Relaxed crystal structures

Ga2O3 (Pbcn), relaxed in HSE06:
{"group": "Pbcn", "cell": {"a": 7.347, "b": 4.991, "c": 5.105}, "sites": [["Ga", "8d", 0.1137, 0.2473, 0.0286], ["O", "4c", 0, 0.953, 0.25], ["O", "8d", 0.1539, 0.3926, 0.3972]]}

Ga2SnO4 (P-62c), relaxed in HSE06:
{"group": "P-62c", "cell": {"a": 5.233, "c": 8.817}, "sites": [["Ga", "4f", "1/3", "2/3", 0.0463], ["Sn", "2b", 0, 0, 0.25], ["O", "2c", "1/3", "2/3", 0.25], ["O", "6g", 0.3171, 0, 0]]}
